Relaxed structures from a DFT study of the aqueous cleavage of the Si-H bond of Si(GeH3)2(SiH3)-H (a cluster model of SiGe) by F⁻; 3 further explicit waters

They can include metastable forms and fragments. Learned potentials proposed many of the starting structures.

The reactants' complex (1 F, 2 Ge, 16 H, 3 O and 2 Si atoms, charge -1, singlet), relaxed in B3LYP-D4 in a continuum of water:
24
pbc="F F F"
Si 0.516 -0.494 3.36
Si -0.475 0.022 1.301
Ge 0.268 -1.542 -0.349
Ge -2.856 -0.118 1.473
H -0.093 1.404 0.907
F 1.106 1.8 -2.283
O 2.843 1.474 -0.387
O -1.472 1.63 -2.05
O 1.548 -0.212 -3.863
H 1.999 -0.425 3.272
H 0.138 -1.874 3.767
H 0.068 0.443 4.425
H -0.075 -2.973 0.117
H -0.429 -1.304 -1.705
H 1.794 -1.467 -0.568
H -3.412 0.933 2.458
H -3.267 -1.515 1.983
H -3.523 0.106 0.1
H 2.16 1.593 -1.107
H 2.785 0.536 -0.154
H -0.478 1.688 -2.123
H -1.65 0.69 -1.902
H 1.382 0.563 -3.255
H 1.12 -0.958 -3.417

The products' complex (1 F, 2 Ge, 16 H, 3 O and 2 Si atoms, charge -1, singlet), relaxed in B3LYP-D4 in a continuum of water:
24
pbc="F F F"
Si 0.312 -0.332 2.663
Si 0.139 -0.125 0.329
Ge 2.154 -1.759 0.107
Ge 1.459 1.582 -0.73
H -2.877 -1.794 2.332
F -1.279 0.949 0.436
O -0.839 -1.157 -0.618
O -2.095 2.528 -1.616
O -1.884 0.026 -2.955
H 1.636 0.211 3.085
H 0.285 -1.762 3.086
H -0.725 0.379 3.467
H 3.285 -1.609 1.181
H 2.972 -1.695 -1.23
H 1.815 -3.289 0.201
H 1.644 1.279 -2.239
H 0.908 3.031 -0.645
H 2.887 1.615 -0.128
H -0.421 -1.992 -0.873
H -1.348 3.111 -1.822
H -1.535 -0.442 -2.166
H -1.802 2.029 -0.822
H -1.99 0.947 -2.636
H -2.704 -1.731 1.594

A reactant or product on its own (1 F, 2 Ge, 9 H and 2 Si atoms, singlet), relaxed in B3LYP-D4 in a continuum of water:
14
pbc="F F F"
F 1.265 -1.85 0.253
Si 0.326 -0.501 0.061
Si -1.634 -1.16 -1.059
Ge 1.596 1.068 -1.23
Ge -0.159 0.358 2.246
H -2.393 -2.156 -0.258
H -1.315 -1.751 -2.385
H -2.478 0.048 -1.256
H 2.9 1.443 -0.496
H 1.954 0.482 -2.611
H 0.756 2.344 -1.434
H 1.142 0.716 2.99
H -1.015 1.632 2.098
H -0.944 -0.673 3.082
